Relaxed surfaces of La14Ti12O45 (P-3)

Miller indices refer to the conventional cell with roughly a = 9.6 Å, c = 10.9 Å. A slab's termination, or an adsorbate's site, needn't be the most stable one. Unless it was free, the lattice is the bulk crystal's, which may come from another functional.

A (0001) slab (14 La, 45 O and 12 Ti atoms), relaxed in r2SCAN with the first 17 atoms held:
71
Lattice="9.5772 0 0 -4.7886 8.2941 0 0 0 24.9425" pbc="T T F"
Ti 3.144 0.012 11.336
Ti 7.995 2.717 11.336
Ti 3.227 5.565 11.336
O 7.05 1.405 12.394
O 2.48 1.487 12.394
O 4.836 5.403 12.394
O 4.789 0 12.471
La 4.789 2.765 12.472
O -0.047 2.891 12.549
O -2.394 4.147 12.471
O 2.394 4.147 12.471
La 0 5.529 12.47
O 2.308 6.807 12.549
O -2.261 6.889 12.549
Ti 1.562 2.729 13.606
Ti -3.206 5.577 13.606
Ti 1.645 8.282 13.606
O 0.437 1.577 8.028
La -1.577 2.764 8.028
La 3.183 5.547 8.028
O -3.641 7.127 8.028
O 3.204 7.884 8.028
La -1.606 8.277 8.028
O 5.976 1.62 8.094
O 3.204 2.308 8.094
O 1.162 4.359 8.112
O 5.186 4.365 8.094
O -1.594 5.108 8.112
O 0.432 7.121 8.112
Ti 0 0 8.836
Ti 4.789 2.765 8.884
Ti 0 5.529 8.906
La 6.403 0.015 10.024
La 1.6 2.742 10.024
La 6.363 5.538 10.024
O 1.724 0.272 10.098
O 8.479 1.357 10.098
O 4.162 6.665 10.098
O 4.27 1.218 10.246
O 6.388 3.089 10.246
O 3.708 3.988 10.246
O -0.555 4.01 10.268
O 1.594 5.809 10.268
O -1.039 6.77 10.268
O 5.827 1.524 14.675
O 3.195 2.485 14.675
O 1.08 4.306 14.697
O 5.344 4.284 14.675
O -1.599 5.205 14.697
O 0.519 7.077 14.697
O 0.626 1.63 14.844
O -3.691 6.937 14.844
O 3.064 8.022 14.844
La -1.574 2.756 14.918
La 3.189 5.553 14.918
La -1.615 8.28 14.918
Ti 4.789 2.765 16.036
Ti 0 0 16.106
Ti 0 5.529 16.059
O 4.356 1.173 16.831
O 6.383 3.186 16.831
O -0.397 3.929 16.849
O 3.627 3.935 16.831
O 1.585 5.986 16.849
O -1.187 6.674 16.849
La 6.395 0.017 16.914
O 1.584 0.41 16.915
O 8.43 1.167 16.915
La 1.606 2.748 16.914
La 6.365 5.53 16.914
O 4.352 6.717 16.915

A (10-11) slab (28 La, 90 O and 24 Ti atoms), relaxed in r2SCAN with the first 50 atoms held:
142
Lattice="9.5772 0 0 4.7886 13.8043 0 0 0 28.9002" pbc="T T F"
O 12.105 8.039 12.304
O 7.097 7.99 12.37
Ti 8.016 6.274 12.634
La 12.75 10.697 12.556
O 7.883 10.546 12.711
La 3.209 1.778 12.764
O 13.831 13 12.796
O 8.494 13.073 12.756
O 7.946 1.816 13.227
O 4.207 4.531 13.218
O 8.54 4.479 13.257
La 4.789 7.159 13.344
Ti 9.577 11.643 13.256
Ti 9.577 2.681 13.437
O 9.625 7.022 13.4
O 5.33 9.822 13.458
O 11.209 12.502 13.516
O 10.618 9.866 13.617
O 1.12 1.284 13.935
O 5.337 1.284 13.884
La 6.397 12.546 13.92
O 1.578 3.915 14.007
Ti 11.16 8.096 13.989
La 6.383 3.605 14.158
O 2.394 6.329 14.45
O 7.183 6.329 14.45
La 7.983 9.054 14.742
Ti 3.206 4.563 14.911
O 3.21 8.743 14.893
La 7.969 0.112 14.98
O 9.028 11.375 15.016
O 13.246 11.375 14.965
O 3.748 2.793 15.284
O 3.157 0.156 15.384
O 9.036 2.836 15.443
O 4.741 5.637 15.5
Ti 4.789 9.978 15.463
Ti 4.789 1.016 15.644
La 9.577 5.5 15.556
O 5.825 8.18 15.643
O 10.159 8.128 15.682
O 6.42 10.843 15.673
La 11.157 10.881 16.136
O 10.66 13.39 16.144
O 5.323 13.462 16.104
O 6.483 2.112 16.189
La 1.616 1.962 16.344
Ti 6.35 6.384 16.266
O 7.269 4.669 16.53
O 2.261 4.62 16.596
La 7.874 0.107 8.124
Ti 8.611 9.354 8.128
O 12.288 11.47 8.056
O 9.003 2.123 8.18
O 9.456 7.834 8.21
O 3.39 0.026 8.341
O 6.171 1.871 8.332
O 3.289 2.766 8.311
O 7.835 5.661 8.585
La 3.205 5.077 8.696
O 6.953 9.261 8.706
Ti 4.422 1.394 8.809
O 4.131 7.462 8.801
O 9.419 10.757 8.789
O 10.364 4.541 8.951
O 5.11 12.926 9.03
La 4.624 10.577 9.061
Ti 9.495 6.113 9.183
La 7.514 3.4 9.435
O 10.749 13.198 9.406
La 1.277 2.053 9.481
O 5.386 4.712 9.494
Ti 11.167 11.419 9.588
La 6.187 6.985 9.818
O 11.323 6.723 9.869
O 12.084 9.606 9.996
La 8.115 12.56 10.298
Ti 3.077 7.903 10.351
O 8.409 0.877 10.47
O 4.215 1.073 10.629
O 12.796 11.976 10.622
O 3.125 3.813 10.845
O 8.923 6.101 10.944
O 4.955 8.891 10.952
Ti 4.74 13.284 10.952
O 5.951 11.354 11.063
O 1.596 0.301 11.215
O 4.029 6.296 11.17
Ti 4.858 4.404 11.314
O 10.173 11.485 11.311
O 5.928 2.959 11.595
La 6.42 0.41 11.74
O 10.225 3.002 11.712
O 6.374 5.581 11.936
La 11.148 5.289 12.017
Ti 6.371 9.759 11.97
La 3.21 7.4 16.915
Ti 7.942 2.93 17.033
O 8.039 7.026 17.018
La 7.911 12.275 17.147
O 4.177 9.651 17.177
O 8.419 9.715 17.268
Ti 9.514 8.307 17.591
O 4.226 0.974 17.735
O 8.786 1.307 17.687
O 12.758 12.391 17.663
O 10.598 6.531 17.814
O 9.441 3.985 17.88
O 5.42 6.559 17.932
Ti 4.827 13.211 17.901
O 11.196 9.058 17.974
O 10.077 11.752 18.25
O 1.869 0.346 18.358
O 5.818 11.711 18.42
La 6.33 0.229 18.575
Ti 11.193 4.831 18.56
O 2.176 2.988 18.815
O 7.11 2.959 18.831
La 7.999 5.699 19.136
Ti 3.131 1.54 19.336
O 3.083 5.686 19.31
La 6.787 9.385 19.293
La 13.064 10.552 19.338
O 8.96 7.997 19.387
Ti 4.888 6.516 19.682
O 3.827 8.095 19.694
O 13.922 13.613 19.853
La 9.468 2.153 19.966
Ti 9.928 11.324 20.038
O 10.106 5.23 20.084
O 4.838 1.856 20.171
La 11.127 7.588 20.212
O 8.083 11.217 20.203
O 5.715 4.871 20.328
O 6.418 7.326 20.258
Ti 6.173 3.105 20.397
O 10.676 12.812 20.546
O 11.049 9.947 20.585
O 5.304 10.528 20.724
O 2.082 1.145 20.797
La 6.235 12.61 20.76
O 7.628 2.719 21.346

A (10-10) slab (28 La, 90 O and 24 Ti atoms), relaxed in r2SCAN with the first 62 atoms held:
142
Lattice="9.5772 0 0 0 11.0348 0 0 0 32.2282" pbc="T T F"
O 3.094 2.326 12.19
O 3.157 6.662 12.276
O 0.541 2.196 13.222
O 0.534 6.696 13.15
O 5.872 6.662 13.226
O 5.829 2.326 13.323
O 7.316 0.077 13.372
O 2.308 0.077 13.454
O 8.457 4.343 13.495
O 4.24 4.373 13.535
O 4.135 8.709 13.546
O 8.588 8.857 13.489
O 1.631 4.343 14.38
O 1.571 8.857 14.496
La 0 -0.001 14.732
Ti 6.371 1.135 14.684
La 3.194 2.353 14.71
Ti 0 3.525 14.732
La 6.368 4.651 14.727
La 3.188 6.384 14.715
Ti 0 7.52 14.732
La 6.367 8.682 14.719
Ti 3.227 9.9 14.696
O 4.836 10.957 14.858
O 7.999 2.196 15.018
O 7.941 6.696 15.06
O 5.3 6.692 15.908
O 1.037 2.196 15.956
O 5.37 2.178 16.018
O 1.102 6.696 15.985
O 2.394 0 16.114
O 7.183 0 16.114
O 3.686 4.339 16.243
O 8.996 8.857 16.21
O 9.066 4.343 16.32
O 3.752 8.839 16.273
O 6.425 4.339 17.169
O 6.367 8.839 17.211
O 9.53 0.077 17.37
La 4.789 0.001 17.496
Ti 1.562 1.135 17.532
La 7.998 2.353 17.509
Ti 4.789 3.515 17.496
La 1.6 4.651 17.513
La 7.997 6.384 17.501
Ti 4.789 7.51 17.496
La 1.594 8.682 17.518
Ti 7.995 9.9 17.544
O 3.217 2.178 17.732
O 3.157 6.692 17.848
O 5.778 2.178 18.739
O 0.654 2.326 18.682
O 0.549 6.662 18.693
O 5.909 6.692 18.734
O 2.48 10.957 18.774
O 8.536 8.709 18.905
O 7.05 10.957 18.857
O 8.494 4.373 19.002
O 4.247 8.839 19.006
O 4.254 4.339 19.078
O 1.632 4.373 19.952
O 1.695 8.709 20.038
O 8.413 4.37 7.99
O 4.332 4.903 7.981
O 2.392 0.409 8.196
O 4.024 8.691 8.226
O 7.438 10.74 8.162
O 0.808 8.769 8.288
La 3.288 2.75 8.745
O 1.575 4.314 8.731
O 5.612 2.511 8.931
La 3.171 6.506 8.943
La 6.366 4.778 9.025
La 0.213 0.005 9.12
Ti 3.363 10.179 9.15
Ti 6.676 0.996 9.158
Ti 9.478 3.674 9.161
O 7.788 7.013 9.164
La 6.193 8.842 9.244
O 4.925 11.009 9.317
O 8.311 2.033 9.38
Ti 9.487 7.693 9.352
O 5.296 6.69 10.287
O 1.131 6.777 10.343
O 1.131 2.177 10.385
O 9.033 8.982 10.601
O 3.703 4.279 10.664
O 2.127 10.718 10.657
O 7.111 0.216 10.793
O 9.017 4.469 10.768
O 3.767 8.769 10.76
O 6.372 4.14 11.473
O 6.554 8.689 11.682
Ti 1.673 1.133 11.874
La 1.619 4.677 11.886
Ti 4.716 7.551 11.86
O 9.537 0.039 11.993
La 8.047 2.338 11.974
Ti 4.712 3.536 12.019
La 7.881 6.385 12.013
La 1.698 8.735 12.03
Ti 7.919 9.984 11.995
Ti 6.388 1.142 20.19
La 3 2.331 20.248
La 6.434 4.626 20.203
Ti 0.048 7.478 20.247
La 6.34 8.662 20.169
La 3.235 6.374 20.335
Ti 3.074 9.932 20.335
O 4.847 11.015 20.283
Ti 0.024 3.521 20.363
O 7.803 2.377 20.517
O 7.99 6.673 20.536
O 5.206 2.35 21.302
O 2.534 0.24 21.486
O 0.852 2.166 21.505
O 1.177 6.684 21.502
O 5.436 6.831 21.535
O 7.059 0.128 21.76
O 3.749 8.948 21.885
O 9.122 4.384 21.963
O 3.698 4.532 22.038
O 8.807 8.677 22.062
O 6.53 4.25 22.642
Ti 4.972 3.304 22.852
Ti 7.815 9.96 22.889
La 4.53 0.075 22.998
La 8.094 2.264 22.995
La 7.938 6.318 22.996
Ti 1.634 1.315 23.189
O 3.189 2.252 23.199
Ti 4.916 7.504 23.196
La 1.542 8.528 23.244
La 1.631 4.799 23.274
O 6.134 9.18 23.349
O 3.213 7 23.667
O 8.92 11.026 23.735
O 5.797 1.976 23.87
O 2.321 10.785 23.975
O 0.638 2.575 24.083
O 0.349 6.544 24.075
O 6 6.624 24.23
